Relaxed structures from a DFT study of these cases:
- N on O's site with added H near the interface of amorphous HfO2 on amorphous InGaZn4O7
- N on O's site near the interface of amorphous HfO2 on amorphous InGaZn4O7

They can include metastable forms and reference structures, such as a clean host or a free molecule. Learned potentials proposed many of the starting structures, and made any amorphous part.

A periodic cell (Ga11HHf40In11NO156Zn44, charge +2), relaxed in r2SCAN:
264
Lattice="11 0 0 0 11 0 0 0 26.5684" pbc="T T T"
O 4.418 8.628 0.062
O 2.975 6.475 0.615
O 10.958 7.141 0.553
In 1.473 2.558 0.849
O 6.774 8.99 0.901
O 9.719 9.511 0.898
Zn 0.122 10.836 1.042
Zn 7.334 7.129 1.11
O 1.9 10.023 1.223
O 6.172 5.567 1.305
Zn 2.87 8.397 1.349
O 5.175 0.001 1.498
Zn 5.866 1.827 1.466
O 1.292 4.519 1.474
In 7.981 10.533 1.584
Zn 4.402 5.987 1.948
O 10.841 1.601 2.017
Zn 3.316 0.079 2.106
Zn 10.152 7.924 2.197
O 7.768 1.469 2.279
O 2.599 1.861 2.48
Zn 5.535 9.176 2.478
O 5.33 3.296 2.574
O 8.868 4.136 2.674
Zn 6.893 4.376 2.7
Ga 9.272 2.373 2.768
O 8.401 7.261 2.791
O 4.222 7.834 2.789
Zn 1.435 5.192 3.244
O 3.418 5.463 3.619
O 7.033 9.968 3.579
Zn 0.951 1.839 3.727
O 0.073 6.512 3.672
In 3.69 3.228 3.761
O 10.242 9.169 3.936
O 3.947 10.559 3.967
In 9.009 5.703 4.131
Zn 5.744 0.215 4.393
O 1.677 3.535 4.446
Zn 8.171 8.666 4.441
O 9.915 1.864 4.506
Ga 3.655 7.133 4.494
O 7.053 4.863 4.629
O 2.167 8.343 4.588
Zn 10.087 10.931 4.732
Ga 0.376 7.943 4.806
O 4.982 2.048 5.034
O 1.242 0.297 5.103
Ga 2.713 10.036 5.169
Zn 6.32 3.349 5.482
O 8.227 7.188 5.685
O 5.022 7.403 5.678
O 9.986 4.927 5.873
Zn 0.976 4.642 5.954
Zn 9.502 3.034 6.103
Zn 6.477 6.136 6.08
O 8.862 10.404 6.143
O 2.243 6.027 6.401
O 5.971 10.834 6.391
O 0.017 7.923 6.606
Ga 1.135 1.308 6.675
Zn 4.623 1.278 6.77
O 7.72 2.398 6.761
Zn 5.325 8.976 6.768
O 5.326 4.512 6.89
O 3.294 9.538 6.879
Ga 7.636 0.482 6.98
O 0.382 2.939 6.95
In 9.426 6.532 7.331
O 2.808 1.142 7.445
Zn 10.104 9.531 7.398
Zn 3.657 5.251 7.47
Zn 1.881 7.543 7.635
O 0.11 0.213 7.763
O 7.614 5.494 7.991
In 6.576 3.622 8.409
O 6.314 8.322 8.372
O 5.214 2.005 8.493
Ga 2.629 10.419 8.468
Zn 0.606 3.835 8.734
O 10.687 5.551 8.736
O 7.66 0.225 8.801
O 9.362 8.376 8.842
O 2.564 4.104 8.913
O 3.491 6.852 8.886
O 1.481 9.005 8.891
Zn 3.282 2.319 9.191
Ga 0.202 0.881 9.483
Zn 4.596 8.334 9.46
Zn 5.708 0.543 9.636
In 6.695 6.435 9.595
O 4.175 10.228 9.602
O 2.001 0.709 9.867
O 10.63 2.55 9.854
In 7.646 9.325 9.879
O 5.341 4.852 10.063
In 10.935 8.918 10.329
O 7.359 3.069 10.417
Zn 8.254 1.319 10.481
In 3.288 5.455 10.452
Ga 10.265 5.862 10.465
O 10.065 10.843 10.462
O 8.404 6.036 10.867
O 6.025 7.958 10.883
O 4.047 2.059 11.014
O 0.454 7.092 11.147
O 6.827 0.05 11.171
Zn 5.55 3.301 11.334
In 3.297 10.935 11.515
Zn 8.416 4.165 11.655
O 10.407 4.508 11.737
O 8.789 8.871 11.656
Zn 10.754 2.58 11.815
O 1.553 9.738 11.958
O 2.287 4.547 12.086
O 3.708 6.817 12.158
Zn 2.05 7.893 12.189
Zn 9.395 10.631 12.317
O 9.063 1.588 12.436
Zn 2.744 2.618 12.391
Zn 8.322 7.179 12.493
Ga 5.153 7.91 12.599
O 4.688 9.702 12.605
O 1.019 1.753 12.994
Zn 6.209 10.976 12.994
Zn 0.556 5.41 13.068
O 5.199 3.815 13.217
H 7.713 9.116 13.333
O 3.822 0.942 13.421
O 6.545 6.978 13.453
O 8.172 4.042 13.589
Zn 3.466 5.096 13.607
Zn 1.027 10.807 13.704
O 1.383 7.066 13.805
O 9.546 6.613 13.888
Zn 6.463 5.014 13.98
O 10.149 9.941 13.982
Ga 8.339 2.245 14.082
O 7.277 9.547 14.09
O 2.9 3.196 14.386
Zn 10.734 8.066 14.362
N 6.695 1.31 14.46
O 10.898 4.199 14.618
Zn 4.012 10.24 14.577
O 4.538 8.19 14.738
Hf 4.709 2.253 14.798
O 2.157 9.666 14.867
Hf 1.105 2.643 15
Hf 9.258 5.19 15.32
O 9.437 1.478 15.42
O 3.148 5.738 15.441
Hf 2.579 7.688 15.433
Hf 8.811 10.321 15.495
O 1.063 0.802 15.621
O 7.241 5.814 15.626
Hf 6.483 7.744 15.571
O 7.061 0.634 15.754
O 4.495 0.687 16.095
O 5.066 3.767 16.115
O 8.442 8.348 16.091
O 8.198 3.672 16.238
O 0.657 7.882 16.174
O 10.277 9.944 16.717
O 1.83 3.314 16.8
O 5.891 9.166 16.93
Hf 1.373 10.292 16.937
O 5.419 6.621 17.032
O 9.774 5.96 17.085
Hf 3.378 4.659 17.16
O 2.92 8.811 17.18
Hf 8.86 2.112 17.398
Hf 6.639 4.716 17.423
Hf 5.791 0.116 17.537
Hf 10.167 7.927 17.51
O 7.848 0.302 18.105
O 2.109 0.693 18.126
O 10.426 0.98 18.227
O 10.246 3.473 18.18
Hf 4.483 7.972 18.191
O 2.995 6.302 18.304
O 7.337 2.979 18.442
Hf 1.017 2.284 18.512
O 4.917 4.343 18.527
O 7.694 5.884 18.748
O 0.407 9.331 18.709
O 8.783 8.675 18.867
O 4.762 9.965 18.905
O 5.255 1.55 19.196
O 2.358 3.879 19.172
Hf 9.579 5.16 19.212
O 0.195 6.715 19.163
Hf 9.481 10.579 19.442
O 5.639 7.496 19.822
Hf 4.192 3.326 20.107
Hf 1.819 5.72 20.079
Hf 7.69 7.731 20.271
Hf 7.186 2.184 20.403
Hf 4.432 0.048 20.523
O 8.975 1.244 20.498
O 0.708 2.056 20.511
O 8.638 3.798 20.516
Hf 1.169 8.917 20.486
O 2.757 7.605 20.615
O 2.463 10.415 20.622
O 10.982 4.688 20.741
O 9.02 6.471 20.937
O 10.89 10.448 21.026
O 5.878 3.553 21.144
O 3.421 1.735 21.178
O 3.544 5.012 21.196
O 8.389 9.593 21.184
O 6.289 0.523 21.306
Hf 10.06 2.782 21.52
Hf 4.726 7.445 21.679
Hf 1.638 0.828 21.892
O 4.764 9.516 21.852
O 10.99 8.018 22.031
O 6.761 8.038 22.133
O 1.409 5.956 22.307
Hf 10.213 5.92 22.489
O 7.803 2.54 22.6
O 5.773 5.951 22.621
Hf 6.665 10.076 22.671
O 10.826 1.198 22.903
O 1.728 3.188 22.895
Hf 9.967 9.904 22.854
Hf 6.562 4.145 23.015
O 1.573 9.752 23.003
Hf 2.912 4.649 23.134
O 10.303 3.956 23.18
O 3.591 7.372 23.354
O 8.292 5.52 23.456
Hf 1.552 7.72 23.472
O 8.341 10.939 23.494
O 4.626 3.539 23.637
O 2.366 0.994 23.83
O 8.879 8.312 23.756
Hf 7.145 7.141 24.093
O 5.758 0.64 24.168
Hf 0.524 2.477 24.498
O 10.954 6.752 24.466
O 6.111 8.943 24.462
Hf 7.757 1.514 24.637
O 2.442 5.716 24.807
O 10.779 9.744 24.778
Hf 4.083 1.923 24.858
Zn 9.158 4.162 24.906
O 7.211 3.59 24.963
O 9.549 2.118 25.085
Hf 1.861 10.445 25.092
O 5.635 6.123 25.22
O 2.136 8.411 25.292
Hf 3.937 7.153 25.439
O 2.41 2.965 25.565
O 10.997 4.135 25.722
Hf 9.866 8.145 25.657
O 3.713 0.066 25.752
O 8.194 7.068 25.907
Hf 5.591 10.203 26.035
O 0.815 0.944 26.053
O 7.33 0.369 26.267
Zn 5.938 4.419 26.269
O 5.147 2.617 26.372
Hf 1.103 5.676 26.4

A periodic cell (Ga11HHf40In11NO156Zn44, charge +2), relaxed in r2SCAN:
264
Lattice="11 0 0 0 11 0 0 0 26.5684" pbc="T T T"
O 4.394 8.595 0.097
O 10.938 7.114 0.54
O 2.949 6.455 0.642
In 1.487 2.517 0.842
O 6.753 8.961 0.928
O 9.713 9.49 0.883
Zn 7.333 7.106 1.117
Zn 0.133 10.798 1.054
O 6.17 5.544 1.306
O 1.889 9.98 1.307
Zn 2.87 8.363 1.431
Zn 5.88 1.791 1.462
O 1.268 4.474 1.47
O 5.17 10.972 1.508
In 7.975 10.502 1.588
O 10.859 1.572 2.017
Zn 4.418 5.999 1.975
Zn 3.319 0.049 2.13
Zn 10.157 7.913 2.187
O 7.796 1.444 2.267
O 2.623 1.845 2.47
Zn 5.523 9.138 2.527
O 5.381 3.249 2.591
O 8.891 4.122 2.666
Zn 6.917 4.363 2.697
Ga 9.291 2.358 2.76
O 8.412 7.246 2.787
O 4.213 7.795 2.86
Zn 1.455 5.165 3.224
O 3.437 5.407 3.602
O 7.035 9.955 3.588
Zn 0.973 1.825 3.718
O 0.1 6.507 3.653
In 3.722 3.199 3.755
O 10.242 9.169 3.926
O 3.966 10.563 3.991
In 9.041 5.694 4.123
Zn 5.761 0.199 4.422
O 1.703 3.51 4.438
Zn 8.187 8.664 4.438
O 9.937 1.87 4.504
O 7.088 4.865 4.627
Ga 3.59 7.032 4.604
O 2.172 8.355 4.564
Zn 10.108 10.938 4.72
Ga 0.39 7.949 4.783
O 5.019 2.038 5.048
O 1.261 0.296 5.101
Ga 2.725 10.026 5.173
Zn 6.357 3.346 5.47
O 8.266 7.188 5.676
O 5.025 7.371 5.714
Zn 1.037 4.666 5.919
O 10.04 4.941 5.869
Zn 9.55 3.045 6.1
Zn 6.513 6.139 6.077
O 8.877 10.412 6.126
O 2.36 6.084 6.221
O 5.975 10.809 6.42
O 0.089 7.939 6.599
Ga 1.182 1.329 6.661
Zn 4.678 1.301 6.798
O 7.757 2.403 6.758
Zn 5.3 8.937 6.833
O 0.445 2.97 6.943
O 5.358 4.488 6.881
O 3.25 9.483 6.903
Ga 7.649 0.483 6.968
In 9.462 6.554 7.322
O 2.856 1.127 7.427
Zn 3.727 5.333 7.413
Zn 10.159 9.561 7.354
Zn 1.995 7.675 7.55
O 0.129 0.258 7.744
O 7.631 5.524 7.99
In 6.619 3.645 8.405
O 6.254 8.321 8.449
O 5.247 2.024 8.535
Ga 2.666 10.45 8.502
Zn 0.617 3.876 8.726
O 10.675 5.569 8.745
O 3.509 6.876 8.737
O 7.658 0.246 8.79
O 9.355 8.399 8.754
O 2.577 4.146 8.913
O 1.492 9.064 8.932
Zn 3.315 2.366 9.186
Ga 0.245 0.925 9.464
In 6.746 6.475 9.619
O 4.208 10.248 9.645
Zn 5.763 0.545 9.668
Zn 4.555 8.304 9.655
O 10.644 2.589 9.846
In 7.673 9.35 9.848
O 2.045 0.792 9.853
O 5.37 4.912 10.082
In 10.868 8.945 10.273
Zn 8.337 1.35 10.444
O 7.416 3.1 10.42
In 3.308 5.543 10.382
O 10.068 10.927 10.425
Ga 10.269 5.919 10.475
O 8.433 6.076 10.916
O 4.07 2.125 11.034
O 6.269 8.032 10.981
O 0.498 7.134 11.094
O 6.942 0.066 11.203
Zn 5.6 3.338 11.314
In 3.349 0.028 11.535
O 3.729 7.338 11.545
O 8.973 8.864 11.524
Zn 8.475 4.226 11.652
O 10.509 4.559 11.736
Zn 10.778 2.614 11.802
O 1.567 9.919 11.988
Zn 2.025 8.053 12.068
O 2.515 4.734 12.189
Zn 9.36 10.62 12.283
Zn 2.799 2.712 12.398
O 9.131 1.6 12.459
Zn 8.187 7.394 12.528
Ga 5.157 8.002 12.57
O 4.748 9.809 12.632
O 1.075 1.889 13.013
Zn 0.686 5.497 12.995
Zn 6.438 10.767 13.052
O 5.281 3.764 13.232
O 6.398 6.883 13.435
O 3.791 1.009 13.474
O 8.246 4.042 13.582
O 1.431 7.191 13.707
Zn 1.016 10.878 13.657
Zn 3.619 5.009 13.795
O 9.459 6.673 13.888
Zn 6.525 4.985 13.979
O 10.125 9.965 13.96
Ga 8.365 2.246 14.054
O 7.204 9.338 14.213
Zn 10.714 8.085 14.277
O 3.005 3.233 14.437
N 6.79 1.243 14.504
O 10.992 4.315 14.607
Zn 4.006 10.274 14.563
O 4.45 8.197 14.659
Hf 4.806 2.213 14.801
Hf 1.202 2.805 14.994
O 2.11 9.817 14.951
Hf 9.272 5.227 15.3
O 9.438 1.382 15.421
Hf 2.534 7.746 15.396
Hf 8.663 10.154 15.407
H 10.504 1.116 15.461
O 3.092 5.79 15.483
Hf 6.465 7.756 15.504
O 0.78 0.944 15.602
O 7.255 5.815 15.628
O 7.132 0.671 15.867
O 4.523 0.685 16.103
O 5.081 3.781 16.108
O 0.595 7.878 16.106
O 8.233 3.625 16.185
O 8.408 8.261 16.177
O 10.191 9.929 16.668
O 1.837 3.367 16.828
O 5.841 9.14 16.915
Hf 1.273 10.299 16.917
O 5.351 6.574 17.007
O 9.78 5.932 17.1
Hf 3.395 4.706 17.213
O 2.855 8.789 17.181
Hf 8.785 2.091 17.429
Hf 6.623 4.726 17.405
Hf 10.131 7.924 17.494
Hf 5.755 0.089 17.585
O 2.049 0.721 18.027
O 10.365 0.96 18.214
O 10.2 3.449 18.18
Hf 4.453 7.952 18.169
O 7.743 0.343 18.283
O 7.3 2.999 18.436
O 2.985 6.305 18.377
Hf 0.966 2.3 18.51
O 4.917 4.33 18.547
O 7.674 5.889 18.746
O 0.382 9.332 18.658
O 8.77 8.66 18.888
O 4.719 9.936 18.913
O 5.2 1.529 19.198
O 2.34 3.865 19.194
Hf 9.554 5.158 19.227
O 0.189 6.736 19.204
Hf 9.431 10.569 19.464
O 5.599 7.483 19.816
Hf 4.17 3.298 20.12
Hf 1.788 5.694 20.131
Hf 7.655 7.71 20.275
Hf 7.165 2.138 20.396
Hf 1.119 8.871 20.446
Hf 4.39 0.013 20.539
O 8.963 1.223 20.548
O 0.677 2.025 20.494
O 8.615 3.77 20.502
O 2.414 10.389 20.577
O 10.957 4.665 20.738
O 2.699 7.583 20.693
O 8.984 6.448 20.95
O 10.858 10.405 21.014
O 5.861 3.506 21.148
O 3.387 1.705 21.181
O 3.53 4.99 21.221
O 8.35 9.572 21.195
O 6.253 0.496 21.309
Hf 10.037 2.769 21.529
Hf 4.697 7.405 21.684
Hf 1.604 0.789 21.882
O 4.719 9.489 21.865
O 10.969 7.99 22.021
O 6.721 8.019 22.139
O 1.378 5.91 22.329
Hf 10.175 5.914 22.52
O 7.789 2.513 22.602
O 5.768 5.918 22.614
Hf 6.622 10.056 22.686
Hf 9.929 9.867 22.845
O 10.805 1.171 22.899
O 1.693 3.162 22.89
Hf 6.542 4.109 23.02
O 1.563 9.733 22.983
O 10.274 3.94 23.184
Hf 2.888 4.613 23.159
O 3.582 7.317 23.367
Hf 1.549 7.701 23.445
O 8.267 5.49 23.474
O 8.31 10.901 23.504
O 4.606 3.505 23.637
O 8.863 8.265 23.738
O 2.363 0.966 23.808
Hf 7.111 7.114 24.098
O 5.736 0.616 24.166
Hf 0.503 2.451 24.498
O 10.945 6.737 24.454
O 6.088 8.918 24.478
Hf 7.738 1.48 24.646
O 2.427 5.679 24.831
O 10.76 9.715 24.757
Hf 4.075 1.883 24.858
Zn 9.134 4.13 24.916
O 7.187 3.555 24.97
O 9.532 2.085 25.087
Hf 1.843 10.42 25.056
O 5.607 6.096 25.224
O 2.129 8.394 25.268
O 2.392 2.934 25.546
Hf 3.904 7.127 25.466
Hf 9.851 8.12 25.649
O 10.977 4.109 25.715
O 3.688 0.029 25.754
O 8.173 7.056 25.904
O 0.811 0.905 26.047
Hf 5.564 10.164 26.066
O 7.305 0.339 26.273
Zn 5.913 4.391 26.278
O 5.122 2.588 26.379
Hf 1.084 5.642 26.411

A periodic cell (Ga11HHf40In11NO156Zn44, charge +2), relaxed in r2SCAN:
264
Lattice="11 0 0 0 11 0 0 0 26.5684" pbc="T T T"
O 4.405 8.6 0.087
O 2.961 6.454 0.629
O 10.945 7.121 0.551
In 1.49 2.534 0.843
O 6.758 8.965 0.928
O 9.712 9.496 0.896
Zn 7.332 7.11 1.119
Zn 0.122 10.814 1.051
O 1.898 9.996 1.235
O 6.171 5.548 1.304
Zn 2.875 8.372 1.41
Zn 5.884 1.798 1.457
O 1.276 4.489 1.469
O 5.179 10.977 1.505
In 7.972 10.508 1.595
O 10.857 1.583 2.018
Zn 4.419 6.002 1.969
Zn 3.322 0.057 2.103
Zn 10.153 7.917 2.192
O 7.793 1.45 2.274
O 2.624 1.848 2.464
Zn 5.519 9.144 2.524
O 5.379 3.253 2.586
O 8.889 4.13 2.665
Zn 6.914 4.366 2.696
Ga 9.289 2.366 2.761
O 8.408 7.252 2.79
O 4.204 7.803 2.846
Zn 1.455 5.178 3.222
O 3.438 5.413 3.597
O 7.029 9.96 3.59
Zn 0.972 1.831 3.71
In 3.72 3.205 3.749
O 0.096 6.512 3.654
O 10.239 9.177 3.927
O 3.963 10.568 3.971
In 9.035 5.699 4.123
Zn 5.754 0.212 4.414
O 1.701 3.516 4.427
Zn 8.179 8.67 4.441
O 9.932 1.876 4.505
O 7.083 4.868 4.625
Ga 3.588 7.04 4.593
O 2.169 8.362 4.553
Zn 10.1 10.946 4.718
Ga 0.388 7.956 4.78
O 5.013 2.048 5.047
O 1.263 0.303 5.083
Ga 2.726 10.033 5.159
Zn 6.353 3.352 5.474
O 8.259 7.192 5.676
O 5.026 7.382 5.693
Zn 1.032 4.675 5.904
O 10.035 4.947 5.867
Zn 9.545 3.05 6.101
Zn 6.504 6.144 6.072
O 8.864 10.418 6.122
O 2.358 6.087 6.213
O 5.968 10.824 6.414
Ga 1.185 1.338 6.641
O 0.086 7.941 6.593
Zn 4.675 1.315 6.801
O 7.751 2.41 6.763
Zn 5.3 8.948 6.811
O 0.447 2.978 6.925
O 5.354 4.495 6.884
O 3.253 9.493 6.887
Ga 7.641 0.492 6.966
In 9.457 6.559 7.319
Zn 10.153 9.562 7.337
O 2.851 1.136 7.42
Zn 3.713 5.321 7.417
Zn 1.994 7.67 7.541
O 0.13 0.257 7.711
O 7.632 5.517 7.987
In 6.607 3.648 8.414
O 6.255 8.325 8.417
O 5.232 2.033 8.546
Ga 2.664 10.455 8.486
Zn 0.625 3.897 8.697
O 10.687 5.59 8.74
O 3.505 6.869 8.733
O 9.348 8.401 8.737
O 7.641 0.259 8.792
O 2.581 4.154 8.906
O 1.499 9.062 8.913
Zn 3.294 2.366 9.201
Ga 0.241 0.926 9.43
In 6.737 6.481 9.598
Zn 4.547 8.304 9.621
O 4.201 10.246 9.638
Zn 5.741 0.556 9.681
O 2.036 0.781 9.841
O 10.656 2.599 9.797
In 7.665 9.363 9.828
O 5.365 4.92 10.102
In 10.873 8.941 10.243
Zn 8.304 1.355 10.442
O 7.39 3.111 10.435
In 3.304 5.543 10.393
O 10.072 10.915 10.379
Ga 10.275 5.932 10.472
O 8.432 6.095 10.895
O 6.254 8.047 10.939
O 4.028 2.127 11.05
O 0.494 7.151 11.099
O 6.908 0.09 11.216
Zn 5.559 3.329 11.326
In 3.344 0.005 11.532
O 3.715 7.343 11.536
O 8.962 8.891 11.5
Zn 8.461 4.249 11.638
Zn 10.821 2.635 11.73
O 10.49 4.565 11.722
O 1.556 9.928 12.012
Zn 2.019 8.061 12.096
O 2.503 4.694 12.183
Zn 9.434 10.623 12.252
O 9.165 1.599 12.36
Zn 2.757 2.66 12.464
Zn 8.182 7.424 12.479
Ga 5.16 7.997 12.531
O 4.756 9.791 12.648
O 1.008 1.89 13.019
Zn 0.726 5.437 13.003
Zn 6.435 10.822 13.08
O 5.233 3.745 13.266
O 6.431 6.923 13.382
O 3.829 0.975 13.45
O 8.223 4.076 13.586
O 1.46 7.145 13.716
Zn 1.051 10.868 13.73
Zn 3.507 4.888 13.851
Zn 6.464 5.039 13.905
O 9.442 6.761 13.868
Ga 8.538 2.25 13.97
O 10.132 9.957 13.95
Zn 10.789 8.09 14.259
O 7.153 9.398 14.259
O 2.866 3.118 14.514
N 6.915 1.368 14.56
O 10.976 4.426 14.589
Zn 4.027 10.228 14.563
O 4.472 8.13 14.69
Hf 4.731 2.208 14.803
O 2.17 9.676 14.907
Hf 0.92 2.66 15.048
Hf 9.256 5.314 15.201
O 9.726 1.956 15.382
Hf 2.551 7.687 15.43
Hf 8.709 10.088 15.4
O 3.088 5.726 15.513
Hf 6.435 7.771 15.5
O 1.059 0.781 15.593
H 7.361 3.324 15.612
O 7.18 5.829 15.589
O 7.355 0.759 15.906
O 4.639 0.625 16.071
O 5.035 3.74 16.147
O 0.596 7.857 16.121
O 8.433 8.24 16.141
O 8.028 3.7 16.21
O 10.205 9.927 16.688
O 1.705 3.319 16.831
Hf 1.308 10.271 16.915
O 5.879 9.138 16.957
O 9.688 5.912 17.062
O 5.37 6.609 17.054
Hf 3.309 4.6 17.201
O 2.868 8.772 17.203
Hf 8.829 2.025 17.369
Hf 6.546 4.83 17.488
Hf 10.139 7.887 17.51
Hf 5.798 0.072 17.614
O 2.035 0.681 18.104
O 10.162 3.436 18.141
O 10.352 0.945 18.237
Hf 4.436 7.947 18.212
O 7.758 0.354 18.338
O 2.953 6.253 18.335
O 7.344 3.003 18.405
Hf 0.949 2.263 18.53
O 4.877 4.346 18.562
O 0.367 9.296 18.708
O 7.66 5.911 18.795
O 8.753 8.653 18.873
O 4.721 9.944 18.927
O 0.155 6.653 19.13
O 5.209 1.532 19.195
O 2.335 3.828 19.184
Hf 9.548 5.117 19.212
Hf 9.439 10.541 19.501
O 5.609 7.479 19.832
Hf 4.175 3.292 20.139
Hf 1.788 5.681 20.094
Hf 7.189 2.133 20.34
Hf 7.67 7.701 20.282
O 0.665 2.028 20.526
O 8.612 3.76 20.511
Hf 1.156 8.903 20.482
Hf 4.409 0.027 20.554
O 8.969 1.206 20.582
O 2.731 7.58 20.621
O 2.439 10.406 20.622
O 10.953 4.656 20.734
O 9.001 6.443 20.951
O 10.878 10.424 21.042
O 5.885 3.49 21.136
O 3.403 1.711 21.206
O 3.519 4.974 21.211
O 8.381 9.564 21.201
O 6.277 0.495 21.3
Hf 10.018 2.755 21.557
Hf 4.712 7.419 21.693
Hf 1.61 0.811 21.909
O 4.736 9.498 21.875
O 10.986 7.989 22.022
O 6.737 8.026 22.145
O 1.39 5.919 22.314
Hf 10.192 5.907 22.505
O 7.821 2.519 22.623
O 5.773 5.919 22.605
Hf 6.644 10.065 22.688
O 10.81 1.169 22.933
O 1.702 3.148 22.894
Hf 9.956 9.876 22.871
Hf 6.558 4.108 23.008
O 1.554 9.727 23.006
O 10.29 3.944 23.198
Hf 2.888 4.609 23.152
O 3.581 7.336 23.361
O 8.276 5.495 23.466
Hf 1.546 7.693 23.468
O 8.328 10.907 23.512
O 4.614 3.51 23.626
O 2.369 0.96 23.833
O 8.876 8.276 23.753
Hf 7.126 7.116 24.099
O 5.75 0.621 24.163
Hf 0.508 2.456 24.514
O 10.946 6.735 24.466
O 6.103 8.922 24.477
Hf 7.75 1.493 24.647
O 2.427 5.692 24.815
O 10.768 9.723 24.79
Hf 4.083 1.891 24.855
Zn 9.14 4.143 24.92
O 7.192 3.567 24.968
O 9.537 2.098 25.11
Hf 1.856 10.419 25.097
O 5.617 6.102 25.217
O 2.131 8.388 25.286
O 2.404 2.949 25.548
Hf 3.917 7.131 25.459
O 10.985 4.117 25.726
Hf 9.854 8.123 25.662
O 3.708 0.04 25.761
O 8.179 7.051 25.91
O 0.816 0.922 26.058
Hf 5.579 10.17 26.061
O 7.313 0.347 26.277
Zn 5.92 4.399 26.273
O 5.13 2.595 26.375
Hf 1.091 5.656 26.406
